Relaxed surfaces of Gd2Si2O7 (P21/c)

Miller indices refer to the conventional cell with roughly a = 6.6 Å, b = 6.6 Å, c = 12.5 Å, beta = 107.8°. A slab's termination, or an adsorbate's site, needn't be the most stable one. Unless it was free, the lattice is the bulk crystal's, which may come from another functional.

A (021) slab (32 Gd, 112 O and 32 Si atoms), relaxed in r2SCAN with the first 70 atoms held:
176
Lattice="6.5603 0 0 1.104 24.8115 0 0 0 28.3735" pbc="T T F"
Si 2.031 13.949 11.826
Gd 0.879 19.638 11.936
O 1.955 24.201 11.961
O 3.496 1.011 12.068
Gd 5.847 1.29 12.116
O 0.664 5.103 12.227
Gd 1.203 7.552 12.329
Si 2.276 2.012 12.368
O 0.632 9.87 12.354
Si 3.947 20.324 12.446
Gd 4.869 5.034 12.549
O 5.412 7.338 12.515
O 1.037 15.108 12.472
Gd 5.524 13.626 12.618
O 2.795 3.551 12.695
O 4.981 11.321 12.651
Si 7.549 23.146 12.72
O 3.2 8.789 12.813
Gd 2.629 11.107 12.838
Si 1.556 16.647 12.799
O 3.169 13.557 12.939
Gd 4.545 17.369 13.05
O 6.897 17.648 13.099
O 2.981 19.27 13.206
Gd 4.057 23.832 13.23
Si 1.801 4.711 13.34
O 2.767 6.006 13.445
Si 6.2 10.619 13.426
O 4.533 21.468 13.404
O 6.412 24.057 13.47
O 1.325 1.541 13.588
O 5.345 2.92 13.623
O 1.983 22.488 13.872
O 2.548 16.56 14.104
O 7.073 20.306 14.147
O 0.591 11.652 14.227
O 5.116 15.398 14.27
O 5.681 9.47 14.502
O 1.216 4.227 14.751
O 5.235 5.605 14.786
O 3.793 1.141 14.928
O 1.253 7.901 14.903
Si 1.464 21.339 14.947
Si 4.759 2.436 15.033
O 3.132 10.491 14.97
Gd 3.608 8.126 15.143
O 4.683 12.688 15.168
O 0.768 14.31 15.275
Gd 3.119 14.589 15.323
O 4.496 18.402 15.434
Gd 5.035 20.851 15.536
Si 6.108 15.311 15.575
O 4.465 23.169 15.561
O 3.765 3.595 15.679
Si 6.675 8.812 15.653
O 2.684 20.637 15.722
Gd 1.692 2.113 15.825
Gd 2.141 18.333 15.756
Si 3.717 11.634 15.927
O 6.627 16.85 15.902
O 2.252 24.62 15.858
Si 4.284 5.135 16.005
O 7.032 22.088 16.02
Gd 6.461 24.406 16.045
O 5.897 2.044 16.146
Gd 0.713 5.856 16.257
O 3.065 6.136 16.306
O 5.709 7.757 16.413
Gd 6.785 12.32 16.437
Si 5.633 18.01 16.547
O 6.179 18.773 7.708
O 3.081 14.524 7.794
O 6.121 24.016 7.948
O 5.004 3.932 8.297
O 5.287 7.266 8.282
O 2.336 18.397 8.414
O 0.155 1.427 8.489
Si 5.351 0.552 8.736
O 1.135 5.871 8.715
O 2.424 9.288 8.795
O 4.755 10.799 8.755
Gd 3.343 12.749 8.824
Si 7.361 18.757 8.777
O 3.944 1.468 8.91
Gd 3.536 6.023 8.918
O 0.911 12.347 8.856
Gd 4.453 19.061 8.974
Gd 2.478 16.041 9.053
O 4.456 21.268 9.079
O 4.593 16.757 9.167
Si 6.421 6.73 9.284
O 2.203 22.758 9.336
Si 4.163 3.068 9.359
Gd 0.438 3.822 9.535
O 6.778 14.948 9.46
Gd 6.466 22.49 9.537
O 2.773 3.851 9.563
Si 3.644 9.964 9.591
Gd 0.449 10.039 9.672
O 7.19 20.076 9.701
Gd 1.635 0.178 9.814
Si 6.682 13.315 9.818
O 6.942 17.465 9.869
Si 5.832 16.222 10.026
Si 3.443 22.053 10.07
O 5.578 5.663 10.238
O 0.501 7.918 10.217
O 6.851 24.752 10.227
O 5.179 13.129 10.299
O 2.719 14.29 10.449
O 4.632 9.106 10.603
O 2.766 11.017 10.562
O 5.102 3.01 10.727
O 4.318 23.219 10.787
O 3.208 6.938 10.982
O 1.27 2.047 11.061
O 2.992 20.917 11.218
O 0.839 12.895 11.414
O 5.314 15.847 11.497
O 2.544 17.089 11.596
Si 4.181 8.008 11.73
O 5.071 19.363 11.704
O 6.982 21.984 11.767
O 0.683 9.974 16.607
Si 3.483 23.95 16.644
O 2.593 12.596 16.669
O 5.12 14.869 16.778
O 2.35 16.112 16.876
O 6.825 19.063 16.959
O 4.672 11.042 17.156
O 5.29 5.099 17.312
O 3.353 0.209 17.391
O 1.458 4.137 17.646
O 3.346 8.739 17.587
O 4.899 20.942 17.811
O 3.032 22.852 17.77
O 4.945 17.668 17.924
O 0.982 1.483 18.135
O 0.813 7.206 18.146
O 2.485 18.829 18.075
O 7.163 24.04 18.156
Si 4.221 9.905 18.303
Si 1.832 15.736 18.347
O 0.722 14.493 18.505
Gd 4.925 6.968 18.56
Si 0.982 18.643 18.555
O 7.035 11.882 18.672
Gd 7.215 21.919 18.701
O 3.787 3.296 18.81
Gd 6.122 3.325 18.839
Gd 1.198 9.468 18.836
Si 4.02 21.994 18.783
O 0.887 17.01 18.913
Si 2.397 4.079 19.014
O 5.461 9.201 19.037
Si 0.139 0.417 19.089
O 3.071 15.201 19.206
O 3.208 10.69 19.294
Gd 5.186 15.917 19.321
Gd 3.211 12.897 19.399
Gd 3.024 1.123 19.455
O 2.616 5.678 19.463
Gd 4.321 19.209 19.549
O 6.753 19.611 19.517
Si 1.209 6.595 19.638
Si 6.864 13.201 19.596
O 2.91 21.159 19.619
O 5.24 22.67 19.578
O 5.426 1.276 19.658
O 6.405 5.72 19.885
O 5.328 13.561 19.959
O 1.556 3.215 20.076
O 2.377 24.692 20.092
O 1.543 7.942 20.426
O 4.583 17.434 20.58
O 1.486 13.185 20.665

A (011) slab (16 Gd, 56 O and 16 Si atoms), relaxed in r2SCAN with the first 42 atoms held:
88
Lattice="6.5603 0 0 -2.7281 13.6803 0 0 0 29.165" pbc="T T F"
O 1.284 4.315 11.891
O 3.2 11.229 12.024
O -1.148 9.749 12.075
Si -0.36 13.152 12.192
O 0.664 7.508 12.319
Gd 4.869 7.516 12.648
O 3.319 0.664 12.728
O 3.496 3.493 13.123
Gd -0.713 3.776 13.105
O 2.795 6.11 13.137
Si 2.276 4.537 13.18
O 2.767 8.672 13.291
O 0.851 1.892 13.399
Si 1.801 7.388 13.493
O -0.879 12.287 13.506
O 3.132 13.389 13.722
O 5.345 5.714 14.188
O 1.253 10.856 14.265
Si -0.115 1.045 14.385
Gd 3.608 11.131 14.445
O 1.325 4.365 14.476
Gd 2.953 1.831 14.72
O -1.325 8.597 14.689
Si 0.115 11.917 14.78
O 5.308 2.106 14.9
O 1.216 7.248 14.977
O 0.7 13.253 15.443
O 0.879 0.674 15.659
Si 4.759 5.574 15.672
O -0.851 11.07 15.766
O 3.793 4.29 15.874
O 3.765 6.852 16.028
Si 4.284 8.425 15.985
O 3.065 9.469 16.042
Gd 0.713 9.186 16.06
O 3.241 12.298 16.437
Gd 1.692 5.445 16.517
O -0.664 5.454 16.846
Si -2.368 13.49 16.973
O 3.361 1.732 17.141
O 1.148 3.213 17.09
O -1.284 8.647 17.274
O -1.326 8.552 7.877
O 1.11 7.5 8.745
O 4.95 5.494 8.785
Gd 3.567 7.523 8.762
Si -0.197 8.484 9.022
O 5.009 0.861 9.514
O 0.15 3.153 9.509
O 0.321 9.863 9.654
Si 5.349 2.35 9.949
O 3.924 3.256 9.951
Si 4.137 4.906 10.045
Gd 0.419 5.734 10.027
O 2.749 5.715 10.065
O -1.046 7.643 10.242
O 3.232 9.23 10.37
Gd 1.614 2.224 11.075
Si 4.086 10.118 11.331
O -1.572 13.677 11.266
O 5.087 5.182 11.373
O 0.671 12.171 11.418
O 5.764 2.125 11.542
Gd 2.58 13.489 11.487
Gd 1.092 9.932 11.636
Gd 5.469 3.03 17.529
O 0.797 10.837 17.623
O 5.889 0.791 17.747
Gd 1.252 13.153 17.678
Si 2.474 2.844 17.834
O 1.473 7.78 17.792
O -1.157 12.965 17.899
Gd -1.614 10.738 18.09
O 3.328 3.732 18.795
O 1.046 5.319 18.923
Gd -0.419 7.228 19.138
O 3.811 7.247 19.1
Si 2.423 8.056 19.12
O 2.637 9.705 19.214
Si 1.211 10.612 19.216
O -0.321 3.099 19.511
O -0.15 9.809 19.656
O 1.551 12.101 19.65
Si 0.197 4.478 20.143
Gd 2.993 5.439 20.403
O 5.451 5.462 20.42
O 1.61 7.468 20.38
O 1.326 4.41 21.288

A (120) slab (32 Gd, 112 O and 32 Si atoms), relaxed in r2SCAN with the first 70 atoms held:
176
Lattice="12.5501 0 0 -4.0063 14.1573 0 0 0 26.8216" pbc="T T F"
O 4.109 1.182 11.216
Gd 6.055 2.565 11.221
Si 10.819 5.589 11.191
O -1.261 7.115 11.372
O 8.381 8.189 11.351
Gd 6.761 9.956 11.388
O 3.057 5.515 11.475
Si -0.194 0.985 11.776
O -0.697 4.507 11.803
O 1.442 10.691 11.784
Si -0.007 13.808 11.799
O 9.332 5.307 11.865
Gd 3.51 11.937 11.918
Gd 1.027 6.984 11.966
O 7.755 13.614 12.018
O 9.241 0.256 12.081
Si 8.737 3.779 12.108
Si 4.544 5.113 12.085
O 3.095 8.23 12.1
O 1.48 13.405 12.409
Gd -2.223 8.964 12.496
O 8.706 10.732 12.533
O 5.799 11.806 12.512
Gd 2.489 2.199 12.662
O 4.434 3.582 12.668
Si 6.268 13.331 12.692
O 7.281 4.051 12.761
Gd 7.302 6.534 12.81
O -0.997 11.071 12.87
Si 0.459 10.377 13.009
O -1.041 13.904 13.038
O 9.721 2.937 13.052
O 0.103 1.668 13.236
O 5.014 6.114 13.251
O 0.163 8.785 13.256
O 6.378 1.492 13.566
O 1.527 4.163 13.571
O 6.438 8.609 13.586
O 9.37 7.34 13.77
O 3.575 10.53 13.784
Si 2.075 14.056 13.813
Gd -0.762 3.743 14.011
O 3.531 13.362 13.951
O -0.741 6.226 14.06
Si 8.816 11.102 14.129
O 2.106 6.695 14.154
Gd 4.052 8.078 14.159
Gd 8.764 1.312 14.326
O -3.264 12.628 14.31
O 6.378 13.702 14.289
O 1.054 11.028 14.413
O 3.445 2.047 14.721
Si 1.996 5.163 14.736
Si 10.353 6.498 14.714
O -2.7 10.02 14.741
O 7.329 10.82 14.803
Gd 5.513 3.293 14.856
Gd -0.976 12.497 14.904
O 9.758 4.969 14.956
O 7.238 5.769 15.019
Si 6.734 9.292 15.046
Si 2.541 10.626 15.023
O 1.092 13.743 15.038
O 3.483 4.761 15.347
Gd 12.33 0.32 15.433
O 7.802 3.162 15.45
O 10.709 2.088 15.471
Si 8.271 4.687 15.63
Gd 0.486 7.712 15.6
O 2.431 9.095 15.605
O 6.287 4.83 7.703
O 1.461 7.491 7.69
O 6.139 11.538 7.754
O 3.372 13.588 7.817
O 7.493 2.576 7.979
O 0.593 1.847 8.137
Si 6.107 3.311 8.077
O -0.733 9.429 8.232
O 2.277 10.026 8.348
Gd 4.002 11.57 8.28
O 4.83 0.034 8.535
Si 0.3 0.345 8.459
O 10.325 2.819 8.61
Gd 8.826 4.315 8.649
O 7.396 13.852 8.573
Si 2.146 8.464 8.741
O -2.878 11.094 8.667
O -2.429 13.645 8.681
Gd -0.406 7.253 8.789
O 3.589 5.315 8.886
O 4.955 2.751 8.979
O 9.666 8.26 8.968
Si -2.131 9.756 8.971
Si 6.676 12.345 9.007
Si 2.322 13.875 9.014
Gd 5.503 6.475 9.146
Gd 3.121 1.194 9.188
O 6.964 8.689 9.208
O 3.611 8.032 9.396
O 7.931 6.281 9.481
Gd -0.317 3.409 9.596
O 10.774 5.346 9.557
Si 8.224 7.86 9.712
Gd 0.584 10.91 9.736
O 5.31 12.889 9.747
Gd 9.275 1.042 9.815
O 2.371 12.388 9.816
O 1.018 5.583 9.872
Si 2.522 4.895 9.973
O 6.946 0.78 10.119
O 1.085 8.422 10.053
O 7.591 11.634 10.111
O 2.216 3.295 10.208
O -1.632 10.034 10.542
O 8.389 3.136 10.645
O -0.518 12.849 10.607
O 4.41 10.177 10.696
Gd -2.79 12.134 10.721
O 11.35 1.772 10.807
O 5.639 4.997 10.884
Si 4.093 8.592 10.898
O 1.225 0.805 11.005
O 5.483 7.809 11.155
O 1.058 2.468 15.667
O 5.315 9.471 15.816
Si 2.448 1.685 15.923
O 0.901 5.279 15.937
O 7.74 8.505 16.015
O 2.131 0.099 16.125
Gd 5.324 12.3 16.1
O -1.848 7.14 16.177
O 3.052 11.584 16.214
O 8.173 0.242 16.28
O 4.325 6.981 16.613
O -0.406 9.497 16.703
O 7.494 12.8 16.711
O 5.455 1.854 16.769
Si 4.019 5.381 16.849
O 5.523 4.693 16.949
Gd 9.815 9.235 17.007
O 0.163 12.046 17.005
Si 10.866 2.417 17.11
O -2.776 11.545 17.075
Gd 1.95 13.524 17.086
Gd 6.858 6.868 17.226
O 11.159 3.995 17.34
O 8.317 4.931 17.264
O 2.93 2.244 17.425
O -0.424 1.588 17.614
Gd 3.42 9.082 17.633
Gd 1.038 3.801 17.675
O 1.585 7.525 17.843
Si 0.212 10.559 17.808
Si 8.408 12.088 17.815
Si 8.672 0.52 17.85
O 9.424 2.016 17.853
O 2.952 4.962 17.935
Gd 6.946 3.024 18.033
Si 4.395 1.813 18.08
O 4.963 10.789 18.141
Gd 10.265 5.961 18.173
O 8.765 7.458 18.211
O 7.688 10.582 18.249
O 5.412 13.34 18.155
O 1.711 10.242 18.287
Si 6.241 9.931 18.363
O 4.263 0.25 18.474
Gd -1.468 12.864 18.542
O 7.273 0.847 18.589
Si 0.434 6.966 18.745
O 5.948 8.43 18.684
O -0.953 7.7 18.842
O -0.838 10.846 19.005
O 5.079 2.785 19.132
O 0.254 5.446 19.119
O -3.605 12.896 19.067

A (010) slab (16 Gd, 56 O and 16 Si atoms), relaxed in r2SCAN with the first 32 atoms held:
88
Lattice="6.5603 0 0 -2.7281 11.9507 0 0 0 28.5726" pbc="T T F"
O 3.241 4.179 12.08
Gd 0.225 7.822 12.143
Si -0.452 10.935 12.115
O 4.711 6.355 12.4
O 2.58 7.974 12.435
O 2.795 0.379 12.843
O 0.664 1.999 12.809
Gd 4.869 1.846 13.1
Si 4.192 4.959 13.128
O -1.403 10.154 13.164
Gd 1.203 4.332 13.564
O 2.617 11.473 13.568
O 5.412 4.075 13.686
Si 1.801 1.323 13.776
O 2.767 2.542 14.224
O 0.632 6.558 14.21
O 1.065 9.409 14.348
O 3.2 5.393 14.362
Si 2.031 10.628 14.797
O -1.58 7.875 14.886
O 1.216 0.478 15.005
Gd 2.629 7.619 15.008
O 5.235 1.797 15.409
Si -0.36 6.991 15.444
Gd -1.037 10.105 15.472
O 1.037 11.572 15.729
O 3.169 9.952 15.764
O 1.253 3.976 16.138
O -0.879 5.596 16.172
Gd 3.608 4.129 16.429
Si 4.284 1.016 16.457
O 0.591 7.772 16.493
O 1.503 9.463 7.424
O 3.997 10.886 7.813
O 2.958 5.399 7.851
O -1.73 7.956 8.159
Gd 2.468 7.36 8.261
Si 2.524 10.386 8.294
Gd -0.665 10.093 8.599
O 5.578 1.812 8.776
O 1.372 11.547 8.764
Si -0.996 7.269 9.388
Gd 3.449 4.221 9.537
O -0.956 5.641 9.548
Si 4.419 1.03 9.551
O 0.473 7.865 9.603
O 2.873 9.505 9.625
O 3.02 1.817 9.733
O 1.22 3.924 9.732
Gd 0.673 1.766 10.224
O 2.98 6.419 10.273
Si 0.031 4.67 10.517
O -1.698 8.074 10.769
O -1.38 11.315 10.786
O 5.153 0.604 10.997
O 5.649 3.454 10.996
Si 3.627 7.187 11.484
O 0.749 10.021 11.572
Gd 3.067 10.389 11.637
O 0.619 5.598 11.7
Gd 0.765 1.561 16.935
O 3.213 6.353 16.873
O 3.083 1.929 17.001
Si 0.205 4.764 17.089
O -1.816 8.497 17.576
O -1.321 11.347 17.576
O 5.212 0.636 17.787
O 5.53 3.877 17.804
Si 3.802 7.28 18.056
O 0.853 5.532 18.299
Gd 3.159 10.185 18.348
O 2.613 8.026 18.84
O 0.812 10.133 18.839
O 0.96 2.446 18.947
O 3.36 4.086 18.97
O 4.788 6.31 19.024
Gd 0.384 7.73 19.035
Si -0.586 10.92 19.021
Si 4.828 4.682 19.185
O 2.46 0.404 19.809
O -1.746 10.138 19.796
Gd 4.497 1.857 19.974
Si 1.308 1.565 20.279
Gd 1.364 4.591 20.312
O 5.562 3.995 20.414
O 0.874 6.552 20.721
O -0.165 1.065 20.76
O 2.329 2.487 21.148

A (110) slab (24 Gd, 84 O and 24 Si atoms), relaxed in r2SCAN with the first 49 atoms held:
132
Lattice="9.347 0 0 2.6896 12.2585 0 0 0 28.9632" pbc="T T F"
Gd 8.789 9.095 12.043
O 4.364 2.656 12.246
O 9.824 5.115 12.162
Gd 3.17 8.831 12.288
Gd 4.4 0.306 12.527
O 3.207 6.48 12.57
O 7.094 4.022 12.654
Gd 8.129 0.042 12.773
Gd 6.427 6.285 13.182
O 2.124 0.826 13.373
O 9.045 2.283 13.434
O 8.848 11.074 13.377
O 3.169 10.949 13.457
O 2.33 3.696 13.613
Si 7.558 2.913 13.713
Si 3.906 3.238 13.671
O 10.657 8.354 13.691
O 7.225 8.453 13.702
O 6.561 1.641 13.806
O 5.818 10.765 13.817
O 4.788 4.566 14.12
Gd 1.469 5.877 14.063
O 4.557 8.461 14.134
Si 4.456 11.673 14.079
Si 5.972 9.209 14.364
O 8.328 5.934 14.496
O 3.985 2.162 14.875
Si 9.031 11.146 15.007
O 10.446 11.894 15.238
Gd 1.497 2.22 15.309
O 7.525 3.53 15.252
Si 10.547 8.682 15.293
O 5.752 6.455 15.566
O 9.185 9.59 15.555
Si 8.408 4.858 15.7
Si 4.755 5.183 15.658
O 7.778 11.902 15.669
O 4.346 12.001 15.681
O 9.983 4.4 15.759
O 3.268 5.813 15.937
O 2.487 9.406 15.915
O 10.189 7.27 15.999
O 6.154 9.281 15.995
Gd 5.887 1.811 16.189
Gd 4.184 8.054 16.599
O 5.219 4.074 16.718
O 9.107 1.616 16.801
Gd 7.913 7.791 16.844
Gd 11.833 11.524 17.083
O 8.849 3.63 7.691
O 2.624 5.202 8.019
O 7.581 7.557 7.974
Gd 7.714 9.576 7.976
Gd 3.473 1.23 8.599
O 7.81 11.975 8.551
O 1.5 0.072 8.69
Gd 9.064 1.671 8.666
O 6.765 1.787 8.773
Gd 1.809 7.106 8.827
O 2.182 9.282 8.753
O 4.273 3.241 9.043
Si 8.414 4.379 9.019
O 1.792 2.793 9.13
Si 2.849 4.048 9.084
O 10.422 11.692 9.055
O 6.892 4.864 9.177
O 5.96 9.377 9.163
Si 6.383 0.35 9.374
O 9.408 5.619 9.526
Gd 6.166 6.953 9.557
O 9.07 9.505 9.643
Si 10.57 10.154 9.678
O 3.686 6.996 9.964
O 8.594 3.249 10.25
Si 4.258 12.175 10.326
O 2.72 4.657 10.639
O 2.987 0.667 10.665
Gd 6.088 3.285 10.707
Si 5.78 9.742 10.737
O 0.313 0.756 10.918
O 4.381 10.638 10.862
O 6.182 0.618 10.972
O 10.382 7.451 10.98
Si 9.347 6.201 11.09
O 5.24 5.407 11.23
Si 3.696 5.89 11.176
O 7.881 6.879 11.334
O 10.852 10.287 11.284
O 7.058 10.495 11.333
O 5.442 8.344 11.458
Gd 1.17 2.918 11.752
O 2.507 2.99 17.111
O 7.943 5.419 17.115
Gd 6.199 11.172 17.452
Gd 1.79 5.373 17.745
O 9.573 11.996 17.795
O 4.462 1.223 17.888
O 7.943 9.861 17.957
O 4.238 9.957 17.956
O 1.897 0.608 18.103
Si 2.952 1.831 18.122
O 7.185 2.742 18.213
O 6.031 7.381 18.167
O 2.652 7.456 18.237
Si 8.763 2.242 18.284
O 10.481 9.668 18.517
O 9.492 7.111 18.634
Gd 6.126 4.825 18.734
Si 9.155 10.651 18.687
O 3.731 4.802 18.877
O 9.77 3.39 18.981
Si 10.766 8.118 19.073
O 8.671 1.004 19.337
Si 4.451 10.018 19.63
Gd 6.272 1.152 19.689
O 2.958 2.245 19.697
O 5.679 11.092 19.73
Si 6.145 7.713 19.812
Si 3.6 3.745 20.097
O 8.829 11.337 20.104
O 4.786 8.532 20.188
O 7.449 8.505 20.284
O 3.187 10.739 20.293
Gd 1.297 0.489 20.41
O 5.139 3.306 20.403
O 6.375 6.221 20.419
Si 10.058 3.673 20.732
O 10.722 8.007 20.659
O 2.267 4.283 20.896
O 9.022 4.831 21.031
Gd 8.817 7.004 20.964
O 0.621 2.281 21.485
